Relaxed point defects in Zr3Ni3Sb4 (I-43d)

Each is one defect in a periodic cell, named by the atoms that it adds and removes. Nearby atoms may have rearranged, and its site needn't be the most stable one. Unless it was free, the lattice is the bulk crystal's, which may come from another functional.

One interstitial Sb atom (Ni24Sb33Zr24, charge +1), loosely relaxed in r2SCAN:
81
Lattice="-9.0928 -9.0928 0 -9.0928 0 -9.0928 0 -9.0928 -9.0928" pbc="T T T"
Sb -16.753 -16.708 -16.635
Sb -12.115 -10.632 -16.629
Zr -12.444 -13.629 -15.893
Ni -10.233 -9.088 -15.906
Sb -15.019 -15.027 -15.027
Ni -13.626 -11.388 -14.765
Zr -9.185 -6.767 -14.475
Sb -8.359 -9.851 -14.361
Sb -9.835 -12.952 -14.271
Ni -11.391 -14.789 -13.6
Zr -15.915 -12.449 -13.614
Zr -11.357 -10.222 -13.643
Ni -6.793 -7.945 -13.634
Sb -12.894 -12.892 -12.868
Sb -14.306 -9.821 -12.936
Sb -5.281 -9.829 -12.876
Ni -9.126 -11.357 -12.476
Zr -13.639 -15.918 -12.429
Sb -10.635 -16.655 -12.087
Sb -7.548 -6.094 -12.05
Sb -10.678 -7.578 -12.03
Ni -14.796 -13.628 -11.377
Zr -7.98 -9.104 -11.382
Zr -10.234 -13.656 -11.318
Ni -12.522 -9.113 -11.333
Ni -3.436 -9.072 -11.327
Zr -10.18 -4.608 -11.339
Sb -16.661 -12.114 -10.619
Sb -7.583 -12.067 -10.636
Sb -10.645 -10.634 -10.611
Ni -9.097 -15.926 -10.208
Zr -13.668 -11.341 -10.2
Ni -9.096 -6.846 -10.201
Zr -4.619 -11.369 -10.13
Sb -12.963 -14.31 -9.803
Sb -14.4 -8.337 -9.81
Sb -5.359 -8.339 -9.833
Sb -12.874 -5.271 -9.822
Zr -6.758 -14.559 -9.117
Ni -11.362 -12.513 -9.098
Ni -15.904 -10.25 -9.099
Ni -6.842 -10.225 -9.08
Zr -11.39 -7.985 -9.067
Zr -2.507 -7.756 -9.104
Zr -6.857 -5.65 -9.053
Ni -11.329 -3.423 -9.056
Sb -9.835 -14.39 -8.325
Sb -8.361 -8.364 -8.335
Sb -9.851 -5.357 -8.321
Zr -9.089 -11.398 -7.935
Ni -13.606 -6.78 -7.934
Ni -4.612 -6.785 -7.931
Zr -9.13 -2.52 -7.704
Sb -6.089 -12.075 -7.516
Sb -12.074 -10.675 -7.549
Sb -6.096 -2.993 -7.52
Ni -7.955 -13.635 -6.764
Zr -14.514 -9.108 -6.766
Ni -10.225 -9.107 -6.825
Zr -5.669 -9.066 -6.827
Ni -7.955 -4.612 -6.761
Zr -3.403 -4.556 -6.784
Sb -12.053 -7.537 -6.064
Sb -3.004 -7.548 -6.074
Sb -6.059 -6.056 -6.036
Ni -4.512 -2.319 -5.65
Zr -9.069 -6.843 -5.617
Sb -8.344 -9.857 -5.326
Sb -9.849 -12.881 -5.246
Zr -11.38 -10.169 -4.598
Ni -6.784 -7.952 -4.599
Ni -2.339 -5.674 -4.484
Zr -6.807 -3.395 -4.524
Sb -3.807 -3.792 -3.77
Ni -9.088 -11.337 -3.401
Zr -4.56 -6.8 -3.359
Sb -7.556 -6.094 -2.97
Zr -7.743 -9.12 -2.489
Ni -5.684 -4.504 -2.296
Sb -1.75 -1.735 -1.717
Sb -0.096 -0.12 -0.083

One interstitial Sb atom (Ni24Sb33Zr24, charge +3), loosely relaxed in r2SCAN:
81
Lattice="-9.0928 -9.0928 0 -9.0928 0 -9.0928 0 -9.0928 -9.0928" pbc="T T T"
Sb -12.096 -10.607 -16.632
Sb -16.703 -16.961 -16.392
Zr -12.434 -13.586 -15.892
Ni -10.173 -9.075 -15.925
Sb -15.038 -14.991 -15.038
Ni -13.608 -11.376 -14.769
Zr -9.23 -6.655 -14.503
Sb -9.832 -12.956 -14.283
Sb -8.405 -9.934 -14.302
Ni -6.833 -7.959 -13.767
Ni -11.4 -14.772 -13.599
Zr -15.918 -12.416 -13.607
Zr -11.378 -10.215 -13.616
Sb -12.901 -12.881 -12.863
Sb -14.309 -9.813 -12.944
Sb -5.292 -9.814 -12.914
Zr -13.632 -15.908 -12.464
Ni -9.155 -11.407 -12.439
Sb -10.642 -16.643 -12.097
Sb -7.553 -6.115 -12.089
Sb -10.674 -7.582 -12.041
Ni -14.812 -13.629 -11.393
Zr -7.982 -9.112 -11.371
Zr -10.255 -13.659 -11.308
Ni -12.533 -9.102 -11.329
Ni -3.451 -9.066 -11.348
Zr -10.188 -4.6 -11.341
Sb -16.668 -12.117 -10.618
Sb -7.582 -12.09 -10.625
Sb -10.657 -10.632 -10.597
Ni -9.081 -15.913 -10.221
Zr -13.677 -11.345 -10.176
Ni -9.091 -6.848 -10.217
Zr -4.622 -11.366 -10.136
Sb -5.377 -8.342 -9.853
Sb -12.98 -14.31 -9.809
Sb -14.413 -8.344 -9.797
Sb -12.898 -5.271 -9.808
Sb -0.106 -9.108 -9.175
Zr -6.804 -14.622 -9.08
Ni -11.346 -12.545 -9.094
Ni -15.944 -10.254 -9.076
Ni -6.838 -10.231 -9.09
Zr -11.386 -7.968 -9.075
Zr -2.539 -7.753 -9.139
Zr -6.865 -5.652 -9.069
Ni -11.336 -3.412 -9.055
Sb -9.809 -14.42 -8.308
Sb -8.359 -8.363 -8.342
Sb -9.846 -5.347 -8.342
Zr -9.074 -11.398 -7.945
Ni -13.652 -6.754 -7.922
Ni -4.615 -6.793 -7.939
Zr -9.093 -2.512 -7.734
Sb -12.023 -10.716 -7.552
Sb -6.072 -12.071 -7.523
Sb -6.084 -3.002 -7.514
Ni -7.955 -13.595 -6.75
Zr -14.338 -9.152 -6.799
Ni -10.226 -9.097 -6.834
Zr -5.675 -9.059 -6.83
Ni -7.959 -4.606 -6.778
Zr -3.408 -4.57 -6.777
Sb -2.998 -7.563 -6.088
Sb -12.03 -7.499 -6.082
Sb -6.063 -6.059 -6.044
Zr -9.06 -6.838 -5.626
Ni -4.489 -2.334 -5.648
Sb -8.348 -9.842 -5.326
Sb -9.867 -12.831 -5.24
Zr -11.375 -10.147 -4.593
Ni -6.783 -7.95 -4.593
Ni -2.347 -5.67 -4.489
Zr -6.8 -3.416 -4.523
Sb -3.819 -3.794 -3.747
Ni -9.089 -11.314 -3.389
Zr -4.555 -6.8 -3.358
Sb -7.551 -6.097 -2.98
Zr -7.711 -9.134 -2.479
Ni -5.692 -4.527 -2.253
Sb -1.742 -1.707 -1.701

One interstitial Sb atom (Ni24Sb33Zr24, charge +2, atomic moments summing to 0.8 μB), loosely relaxed in r2SCAN:
81
Lattice="-9.0928 -9.0928 0 -9.0928 0 -9.0928 0 -9.0928 -9.0928" pbc="T T T"
Sb -12.111 -10.619 -16.635
Sb -16.696 -16.802 -16.481
Zr -12.428 -13.606 -15.897
Ni -10.218 -9.082 -15.915
Sb -15.006 -14.985 -15.022
Ni -13.618 -11.383 -14.768
Zr -9.232 -6.719 -14.48
Sb -9.832 -12.952 -14.278
Sb -8.388 -9.888 -14.338
Ni -6.815 -7.945 -13.727
Ni -11.395 -14.781 -13.6
Zr -15.918 -12.425 -13.611
Zr -11.368 -10.22 -13.63
Sb -12.897 -12.887 -12.865
Sb -14.313 -9.82 -12.937
Sb -5.29 -9.816 -12.899
Ni -9.14 -11.38 -12.46
Zr -13.636 -15.915 -12.444
Sb -10.639 -16.649 -12.092
Sb -7.554 -6.108 -12.073
Sb -10.684 -7.581 -12.028
Ni -14.804 -13.632 -11.387
Zr -7.98 -9.109 -11.383
Zr -10.243 -13.658 -11.313
Ni -12.531 -9.114 -11.33
Ni -3.442 -9.073 -11.338
Zr -10.19 -4.599 -11.34
Sb -16.664 -12.119 -10.62
Sb -7.581 -12.076 -10.634
Sb -10.65 -10.637 -10.604
Ni -9.092 -15.919 -10.216
Zr -13.67 -11.348 -10.186
Ni -9.095 -6.848 -10.21
Zr -4.613 -11.366 -10.139
Sb -12.968 -14.315 -9.808
Sb -14.409 -8.344 -9.804
Sb -5.367 -8.341 -9.845
Sb -12.886 -5.271 -9.817
Zr -6.779 -14.582 -9.099
Ni -11.35 -12.534 -9.093
Ni -15.922 -10.258 -9.091
Ni -6.841 -10.227 -9.09
Zr -11.39 -7.979 -9.068
Zr -2.521 -7.762 -9.118
Zr -6.861 -5.653 -9.064
Ni -11.332 -3.415 -9.06
Sb -9.819 -14.413 -8.312
Sb -8.361 -8.365 -8.341
Sb -9.848 -5.352 -8.334
Zr -9.079 -11.401 -7.941
Ni -13.628 -6.766 -7.928
Ni -4.615 -6.789 -7.938
Zr -9.116 -2.511 -7.722
Sb -6.08 -12.071 -7.524
Sb -12.044 -10.702 -7.547
Sb -6.092 -2.999 -7.518
Ni -7.952 -13.616 -6.756
Zr -14.416 -9.142 -6.785
Ni -10.224 -9.106 -6.83
Zr -5.675 -9.064 -6.83
Ni -7.959 -4.608 -6.773
Zr -3.408 -4.564 -6.781
Sb -3.014 -7.557 -6.08
Sb -12.039 -7.523 -6.073
Sb -6.065 -6.059 -6.043
Zr -9.065 -6.84 -5.623
Ni -4.503 -2.33 -5.649
Sb -8.347 -9.852 -5.328
Sb -9.859 -12.86 -5.244
Zr -11.378 -10.166 -4.588
Ni -6.786 -7.953 -4.596
Ni -2.353 -5.673 -4.485
Zr -6.806 -3.406 -4.525
Sb -3.815 -3.791 -3.757
Ni -9.091 -11.327 -3.395
Zr -4.561 -6.802 -3.358
Sb -7.554 -6.098 -2.975
Zr -7.736 -9.131 -2.486
Ni -5.689 -4.517 -2.276
Sb -1.726 -1.703 -1.692
Sb -0.075 -0.046 -0.057

One interstitial Sb atom (Ni24Sb33Zr24, charge +4, atomic moments summing to 0.8 μB), loosely relaxed in r2SCAN:
81
Lattice="-9.0928 -9.0928 0 -9.0928 0 -9.0928 0 -9.0928 -9.0928" pbc="T T T"
Sb -12.096 -10.601 -16.629
Sb -16.702 -16.942 -16.475
Zr -12.444 -13.587 -15.892
Ni -10.171 -9.062 -15.942
Sb -15.041 -14.995 -15.033
Ni -13.605 -11.377 -14.766
Zr -9.215 -6.669 -14.495
Sb -9.837 -12.959 -14.283
Sb -8.404 -9.917 -14.317
Ni -6.824 -7.962 -13.785
Ni -11.401 -14.773 -13.592
Zr -15.918 -12.416 -13.597
Zr -11.379 -10.21 -13.611
Sb -12.902 -12.881 -12.857
Sb -14.31 -9.813 -12.941
Sb -5.292 -9.818 -12.905
Zr -13.627 -15.908 -12.46
Ni -9.148 -11.403 -12.452
Sb -10.636 -16.647 -12.096
Sb -7.545 -6.116 -12.083
Sb -10.672 -7.585 -12.041
Ni -14.814 -13.621 -11.383
Zr -7.979 -9.113 -11.374
Zr -10.245 -13.66 -11.311
Ni -12.528 -9.107 -11.332
Ni -3.448 -9.067 -11.345
Zr -10.186 -4.607 -11.337
Sb -16.658 -12.099 -10.595
Sb -7.585 -12.086 -10.628
Sb -10.65 -10.634 -10.601
Ni -9.068 -15.938 -10.212
Zr -13.662 -11.344 -10.164
Ni -9.093 -6.848 -10.219
Zr -4.634 -11.369 -10.142
Sb -5.383 -8.342 -9.855
Sb -12.981 -14.312 -9.81
Sb -14.405 -8.344 -9.805
Sb -12.898 -5.273 -9.808
Zr -6.793 -14.597 -9.087
Ni -11.346 -12.544 -9.097
Ni -6.841 -10.233 -9.089
Zr -11.386 -7.967 -9.073
Zr -2.555 -7.751 -9.131
Zr -6.868 -5.652 -9.064
Ni -15.968 -10.208 -9.011
Ni -11.344 -3.411 -9.049
Sb -9.809 -14.418 -8.316
Sb -8.362 -8.364 -8.344
Sb -9.851 -5.352 -8.342
Zr -9.076 -11.401 -7.941
Ni -13.667 -6.759 -7.923
Ni -4.616 -6.792 -7.94
Zr -9.109 -2.528 -7.727
Sb -12.02 -10.714 -7.555
Sb -6.079 -12.07 -7.515
Sb -6.087 -3.004 -7.514
Zr -14.334 -9.164 -6.776
Ni -10.229 -9.095 -6.834
Zr -5.673 -9.06 -6.834
Ni -7.962 -4.608 -6.775
Zr -3.409 -4.567 -6.779
Ni -7.96 -13.615 -6.745
Sb -2.992 -7.555 -6.086
Sb -12.032 -7.494 -6.082
Sb -6.062 -6.057 -6.044
Zr -9.062 -6.839 -5.627
Ni -4.49 -2.33 -5.649
Sb -8.35 -9.843 -5.331
Sb -9.86 -12.841 -5.234
Zr -11.37 -10.154 -4.594
Ni -6.784 -7.949 -4.593
Ni -2.33 -5.669 -4.488
Zr -6.806 -3.415 -4.517
Sb -3.815 -3.798 -3.754
Ni -9.075 -11.316 -3.383
Zr -4.552 -6.799 -3.363
Sb -7.548 -6.093 -2.978
Zr -7.716 -9.118 -2.501
Ni -5.688 -4.519 -2.256
Sb -1.756 -1.728 -1.715
Sb -0.12 -0.046 -0.098

Zr in place of one Ni atom (Ni23Sb32Zr25, charge +2), loosely relaxed in r2SCAN:
80
Lattice="-9.0928 -9.0928 0 -9.0928 0 -9.0928 0 -9.0928 -9.0928" pbc="T T T"
Sb -17.44 -17.449 -17.42
Sb -12.095 -10.627 -16.624
Zr -12.497 -13.661 -15.915
Ni -10.233 -9.07 -15.905
Sb -15.164 -15.168 -15.162
Ni -13.612 -11.365 -14.758
Zr -9.087 -6.797 -14.753
Sb -9.837 -12.922 -14.383
Sb -8.363 -9.831 -14.369
Ni -11.347 -14.812 -13.643
Zr -15.867 -12.527 -13.637
Zr -11.355 -10.219 -13.643
Ni -6.854 -7.939 -13.641
Sb -12.89 -12.95 -12.937
Sb -14.305 -9.792 -12.914
Sb -5.369 -9.814 -12.87
Zr -13.652 -15.926 -12.486
Ni -9.079 -11.391 -12.532
Sb -10.608 -7.522 -12.114
Sb -7.606 -6.088 -12.101
Sb -10.608 -16.622 -12.048
Ni -14.803 -13.69 -11.425
Zr -10.217 -13.64 -11.375
Ni -12.47 -9.048 -11.364
Zr -10.228 -4.525 -11.359
Zr -7.987 -9.087 -11.328
Ni -3.445 -9.057 -11.215
Sb -7.47 -12.091 -10.73
Sb -10.631 -10.64 -10.695
Sb -16.689 -12.138 -10.644
Zr -13.755 -11.393 -10.467
Ni -9.053 -15.927 -10.212
Zr -4.514 -11.349 -10.151
Ni -9.091 -6.86 -10.186
Sb -12.922 -14.389 -9.861
Sb -14.386 -8.338 -9.834
Sb -5.341 -8.303 -9.777
Sb -12.884 -5.286 -9.824
Ni -11.339 -12.559 -9.188
Zr -6.806 -14.772 -9.095
Ni -15.947 -10.248 -9.117
Ni -6.775 -10.234 -9.112
Zr -11.365 -7.925 -9.111
Zr -6.829 -5.67 -9.102
Ni -11.35 -3.429 -9.061
Zr -2.279 -7.918 -9.049
Sb -9.836 -14.423 -8.365
Zr -8.927 -11.576 -8.323
Sb -8.458 -8.478 -8.271
Sb -9.82 -5.31 -8.332
Sb -12.57 -10.695 -8.059
Ni -13.645 -6.831 -7.943
Ni -4.532 -6.784 -7.936
Zr -9.098 -2.271 -7.887
Sb -6.12 -3.029 -7.552
Sb -6.036 -12.105 -7.541
Ni -7.936 -13.654 -6.86
Zr -3.394 -4.531 -6.853
Zr -5.629 -9.071 -6.813
Zr -14.844 -9.041 -6.791
Ni -7.965 -4.583 -6.802
Zr -10.482 -10.088 -6.534
Sb -12.076 -7.594 -6.07
Sb -2.997 -7.519 -6.062
Sb -6.065 -6.07 -6.083
Zr -9.053 -6.847 -5.656
Ni -4.457 -2.181 -5.735
Sb -9.795 -12.803 -5.347
Sb -8.138 -9.79 -5.134
Ni -2.243 -5.608 -4.579
Zr -6.817 -3.424 -4.58
Ni -6.714 -7.901 -4.497
Zr -11.553 -10.151 -4.098
Sb -3.808 -3.767 -3.832
Ni -9.126 -11.322 -3.4
Zr -4.503 -6.782 -3.366
Sb -7.537 -6.069 -2.993
Ni -5.637 -4.538 -2.287
Zr -7.905 -9.078 -2.207
Sb -1.47 -1.526 -1.392

Zr in place of one Ni atom (Ni23Sb32Zr25, charge +4), loosely relaxed in r2SCAN:
80
Lattice="-9.0928 -9.0928 0 -9.0928 0 -9.0928 0 -9.0928 -9.0928" pbc="T T T"
Sb -17.457 -17.438 -17.506
Sb -12.086 -10.615 -16.675
Ni -10.22 -9.073 -15.961
Zr -12.541 -13.567 -15.947
Sb -15.217 -15.21 -15.23
Ni -13.571 -11.366 -14.767
Zr -9.108 -6.823 -14.767
Sb -9.913 -12.741 -14.386
Sb -8.363 -9.807 -14.398
Ni -11.349 -14.719 -13.651
Zr -11.359 -10.136 -13.658
Ni -6.841 -7.938 -13.66
Zr -15.799 -12.786 -13.648
Sb -12.883 -12.896 -12.878
Sb -14.299 -9.812 -12.889
Sb -5.348 -9.809 -12.916
Zr -13.659 -15.898 -12.493
Ni -9.106 -11.317 -12.486
Sb -10.61 -7.533 -12.074
Sb -7.571 -6.127 -12.068
Zr -10.243 -13.626 -11.395
Zr -7.947 -9.096 -11.37
Ni -3.446 -9.133 -11.375
Zr -10.183 -4.539 -11.36
Ni -14.761 -13.677 -11.324
Ni -12.476 -9.063 -11.336
Sb -16.653 -12.103 -10.697
Sb -7.559 -12.077 -10.632
Sb -10.655 -10.626 -10.616
Ni -9.127 -15.953 -10.325
Zr -13.647 -11.379 -10.25
Zr -4.565 -11.36 -10.203
Ni -9.069 -6.837 -10.164
Sb -12.915 -5.273 -9.86
Sb -12.854 -14.379 -9.847
Sb -14.39 -8.358 -9.843
Sb -5.3 -8.33 -9.845
Ni -15.933 -10.228 -9.163
Zr -6.859 -14.775 -9.144
Ni -11.374 -12.467 -9.061
Ni -6.812 -10.195 -9.07
Zr -2.276 -7.966 -9.136
Zr -11.423 -7.924 -9.083
Zr -6.803 -5.625 -9.131
Ni -11.388 -3.41 -9.113
Sb -9.85 -14.413 -8.414
Sb -9.831 -5.233 -8.379
Sb -8.518 -8.479 -8.331
Zr -9.083 -11.48 -7.995
Ni -13.697 -6.782 -8.005
Ni -4.521 -6.804 -7.991
Zr -9.081 -2.23 -7.998
Sb -6.056 -12.111 -7.579
Sb -6.058 -2.981 -7.623
Sb -12.011 -10.567 -7.417
Ni -7.975 -13.655 -6.89
Zr -14.834 -9.1 -6.853
Zr -5.522 -9.085 -6.863
Zr -3.398 -4.531 -6.866
Ni -7.955 -4.429 -6.839
Sb -12.188 -7.369 -6.158
Sb -6.068 -6.107 -6.156
Sb -2.981 -7.527 -6.108
Zr -9.955 -8.955 -5.837
Zr -8.998 -6.374 -5.683
Ni -4.636 -2.298 -5.697
Sb -9.833 -12.951 -5.298
Sb -7.768 -10.339 -5.267
Ni -6.867 -8.005 -4.63
Zr -6.887 -3.362 -4.563
Ni -2.278 -5.701 -4.541
Zr -11.626 -10.668 -4.314
Sb -3.958 -3.973 -3.879
Ni -9.165 -11.337 -3.454
Zr -4.546 -6.873 -3.38
Sb -10.667 -7.626 -3.14
Sb -7.555 -6.103 -3.054
Zr -7.969 -9.105 -2.318
Ni -5.732 -4.548 -2.276
Sb -1.538 -1.543 -1.506

Zr in place of one Ni atom (Ni23Sb32Zr25, charge -4), relaxed in r2SCAN:
80
Lattice="-9.0928 -9.0928 0 -9.0928 0 -9.0928 0 -9.0928 -9.0928" pbc="T T T"
Sb -17.435 -17.441 -17.413
Zr -12.523 -13.594 -15.935
Ni -10.23 -9.101 -15.923
Sb -15.208 -15.152 -15.178
Ni -13.648 -11.34 -14.785
Zr -9.111 -6.816 -14.752
Sb -9.856 -12.885 -14.383
Sb -8.341 -9.846 -14.415
Ni -6.819 -7.962 -13.683
Ni -11.379 -14.724 -13.57
Zr -15.898 -12.527 -13.643
Zr -11.375 -10.237 -13.648
Sb -12.921 -12.88 -12.892
Sb -14.346 -9.83 -12.875
Sb -5.268 -9.834 -12.927
Zr -13.65 -15.924 -12.477
Ni -9.087 -11.354 -12.526
Sb -10.615 -16.661 -12.098
Sb -10.601 -7.573 -12.127
Sb -7.543 -6.074 -12.139
Zr -7.906 -9.13 -11.45
Ni -14.775 -13.643 -11.368
Zr -10.188 -13.641 -11.372
Ni -12.478 -9.09 -11.356
Ni -3.377 -9.111 -11.396
Zr -10.269 -4.541 -11.372
Sb -7.531 -12.106 -10.692
Sb -16.634 -12.117 -10.601
Sb -10.627 -10.627 -10.635
Zr -4.506 -11.362 -10.262
Ni -9.084 -6.738 -10.301
Ni -9.087 -15.924 -10.197
Zr -13.653 -11.373 -10.216
Sb -5.24 -8.354 -9.86
Sb -12.919 -14.421 -9.84
Sb -14.372 -8.351 -9.812
Sb -12.924 -5.239 -9.833
Ni -11.385 -12.57 -9.182
Ni -6.717 -10.258 -9.199
Zr -11.405 -7.763 -9.163
Zr -6.859 -14.695 -9.081
Ni -15.911 -10.227 -9.065
Zr -2.246 -7.942 -9.087
Zr -6.823 -5.665 -9.094
Ni -11.366 -3.388 -9.099
Sb -8.236 -8.325 -8.566
Sb -9.858 -14.393 -8.34
Sb -9.844 -5.29 -8.348
Zr -9.05 -11.429 -8.181
Ni -13.73 -6.733 -7.982
Ni -4.556 -6.856 -7.944
Zr -9.101 -2.289 -7.942
Sb -6.089 -12.082 -7.562
Sb -12.192 -10.79 -7.594
Sb -3.029 -10.6 -7.573
Sb -6.098 -3.042 -7.564
Ni -7.984 -13.622 -6.821
Zr -14.709 -9.085 -6.82
Zr -10.188 -9.083 -6.846
Zr -5.791 -9.083 -6.817
Ni -7.985 -4.551 -6.819
Zr -3.446 -4.616 -6.809
Sb -3.026 -7.596 -6.068
Sb -6.102 -6.1 -6.075
Sb -12.205 -7.417 -6.044
Ni -4.617 -2.358 -5.661
Zr -9.07 -6.762 -5.457
Sb -9.852 -12.884 -5.301
Sb -8.243 -9.893 -5.122
Ni -2.275 -5.708 -4.563
Zr -6.834 -3.442 -4.561
Zr -11.395 -10.393 -4.503
Ni -6.75 -7.93 -4.456
Sb -3.821 -3.861 -3.805
Ni -9.083 -11.447 -3.349
Zr -4.526 -6.832 -3.34
Sb -7.543 -6.07 -2.943
Ni -5.68 -4.553 -2.276
Zr -7.921 -9.082 -2.212
Sb -1.504 -1.521 -1.523

Zr in place of one Ni atom (Ni23Sb32Zr25, charge +3, atomic moments summing to 0.7 μB), loosely relaxed in r2SCAN:
80
Lattice="-9.0928 -9.0928 0 -9.0928 0 -9.0928 0 -9.0928 -9.0928" pbc="T T T"
Sb -17.455 -17.437 -17.504
Sb -12.092 -10.609 -16.677
Ni -10.22 -9.073 -15.962
Zr -12.534 -13.572 -15.947
Sb -15.221 -15.206 -15.228
Ni -13.57 -11.372 -14.772
Zr -9.109 -6.818 -14.771
Sb -9.904 -12.76 -14.399
Sb -8.364 -9.809 -14.398
Ni -11.351 -14.73 -13.659
Zr -11.36 -10.15 -13.659
Ni -6.846 -7.937 -13.661
Zr -15.795 -12.774 -13.646
Sb -12.88 -12.902 -12.88
Sb -14.3 -9.821 -12.889
Sb -5.359 -9.809 -12.911
Zr -13.666 -15.902 -12.49
Ni -9.108 -11.329 -12.497
Sb -10.618 -7.544 -12.084
Sb -7.575 -6.124 -12.07
Zr -10.249 -13.624 -11.396
Zr -7.97 -9.101 -11.351
Ni -3.448 -9.133 -11.374
Zr -10.193 -4.534 -11.367
Ni -14.765 -13.682 -11.329
Ni -12.481 -9.067 -11.338
Sb -16.651 -12.106 -10.692
Sb -7.569 -12.083 -10.636
Sb -10.647 -10.618 -10.616
Ni -9.126 -15.949 -10.323
Zr -13.645 -11.387 -10.24
Zr -4.569 -11.363 -10.202
Ni -9.091 -6.832 -10.183
Sb -12.911 -5.277 -9.858
Sb -12.862 -14.382 -9.848
Sb -14.387 -8.359 -9.843
Sb -5.301 -8.332 -9.847
Ni -15.93 -10.226 -9.161
Zr -6.861 -14.77 -9.143
Ni -11.373 -12.472 -9.069
Ni -6.813 -10.203 -9.078
Zr -11.389 -7.95 -9.073
Zr -2.275 -7.962 -9.138
Zr -6.818 -5.665 -9.111
Ni -11.385 -3.405 -9.114
Sb -9.849 -14.406 -8.411
Sb -9.835 -5.233 -8.388
Sb -8.441 -8.401 -8.296
Zr -9.087 -11.442 -8.008
Ni -13.708 -6.78 -8.011
Ni -4.516 -6.806 -7.985
Zr -9.083 -2.232 -7.995
Sb -6.055 -12.115 -7.583
Sb -6.055 -2.983 -7.627
Sb -12.02 -10.567 -7.429
Ni -7.976 -13.647 -6.893
Zr -5.55 -9.071 -6.87
Zr -3.395 -4.534 -6.863
Ni -7.947 -4.434 -6.855
Zr -14.829 -9.094 -6.85
Sb -12.208 -7.37 -6.16
Sb -2.983 -7.534 -6.103
Sb -6.041 -6.082 -6.127
Zr -9.99 -8.958 -5.803
Zr -8.982 -6.403 -5.712
Ni -4.638 -2.306 -5.69
Sb -9.83 -12.939 -5.302
Sb -7.761 -10.328 -5.273
Ni -6.859 -7.999 -4.627
Zr -6.882 -3.373 -4.569
Ni -2.274 -5.699 -4.544
Zr -11.642 -10.67 -4.31
Sb -3.945 -3.971 -3.861
Ni -9.155 -11.332 -3.455
Zr -4.545 -6.874 -3.377
Sb -10.669 -7.624 -3.135
Sb -7.557 -6.1 -3.057
Zr -7.957 -9.103 -2.315
Ni -5.732 -4.547 -2.275
Sb -1.531 -1.539 -1.509

Zr in place of one Ni atom (Ni23Sb32Zr25, charge +1, atomic moments summing to 2 μB), loosely relaxed in r2SCAN:
80
Lattice="-9.0928 -9.0928 0 -9.0928 0 -9.0928 0 -9.0928 -9.0928" pbc="T T T"
Sb -17.43 -17.448 -17.421
Sb -12.101 -10.608 -16.635
Zr -12.531 -13.598 -15.928
Ni -10.223 -9.075 -15.906
Sb -15.204 -15.15 -15.178
Ni -13.623 -11.36 -14.769
Zr -9.098 -6.804 -14.753
Sb -9.844 -12.904 -14.388
Sb -8.34 -9.825 -14.38
Zr -11.357 -10.219 -13.652
Ni -6.817 -7.944 -13.653
Ni -11.358 -14.767 -13.599
Zr -15.875 -12.53 -13.633
Sb -12.902 -12.918 -12.916
Sb -14.318 -9.807 -12.902
Sb -5.303 -9.825 -12.889
Zr -13.656 -15.922 -12.453
Ni -9.062 -11.386 -12.537
Sb -10.619 -16.683 -12.105
Sb -10.599 -7.535 -12.127
Sb -7.585 -6.088 -12.111
Ni -14.791 -13.692 -11.402
Zr -10.189 -13.669 -11.407
Ni -12.463 -9.061 -11.374
Zr -7.953 -9.093 -11.36
Zr -10.233 -4.534 -11.365
Ni -3.411 -9.1 -11.256
Sb -7.504 -12.087 -10.688
Sb -10.618 -10.646 -10.702
Sb -7.547 -3.059 -10.593
Zr -13.7 -11.393 -10.406
Ni -9.075 -15.952 -10.23
Zr -4.529 -11.354 -10.159
Ni -9.092 -6.829 -10.217
Sb -12.934 -14.438 -9.867
Sb -14.379 -8.354 -9.838
Sb -5.318 -8.342 -9.797
Sb -12.905 -5.265 -9.838
Ni -11.346 -12.623 -9.286
Zr -11.398 -7.872 -9.152
Zr -6.841 -14.746 -9.1
Ni -15.917 -10.246 -9.085
Ni -6.802 -10.231 -9.103
Zr -2.271 -7.934 -9.067
Zr -6.842 -5.691 -9.094
Ni -11.37 -3.429 -9.048
Sb -9.852 -14.427 -8.372
Sb -8.418 -8.406 -8.332
Sb -9.826 -5.291 -8.337
Zr -9.036 -11.521 -8.221
Sb -12.391 -10.81 -7.959
Ni -13.717 -6.771 -7.99
Ni -4.545 -6.828 -7.937
Zr -9.075 -2.278 -7.876
Sb -6.076 -12.092 -7.546
Sb -6.086 -3.033 -7.545
Ni -7.982 -13.625 -6.86
Zr -3.423 -4.578 -6.866
Zr -14.779 -9.054 -6.806
Zr -5.665 -9.086 -6.8
Ni -7.96 -4.568 -6.797
Zr -10.488 -9.512 -6.569
Sb -3.004 -7.546 -6.063
Sb -12.179 -7.39 -6.102
Sb -6.072 -6.083 -6.081
Ni -4.474 -2.213 -5.717
Zr -9.046 -6.829 -5.624
Sb -9.814 -12.793 -5.334
Sb -8.151 -9.899 -5.131
Ni -2.239 -5.637 -4.586
Zr -6.821 -3.413 -4.572
Ni -6.744 -7.927 -4.507
Zr -11.436 -10.405 -4.052
Sb -3.831 -3.832 -3.846
Zr -4.514 -6.81 -3.367
Ni -9.082 -11.405 -3.316
Sb -7.537 -6.086 -2.994
Ni -5.665 -4.532 -2.289
Zr -7.885 -9.097 -2.213
Sb -1.45 -1.545 -1.346
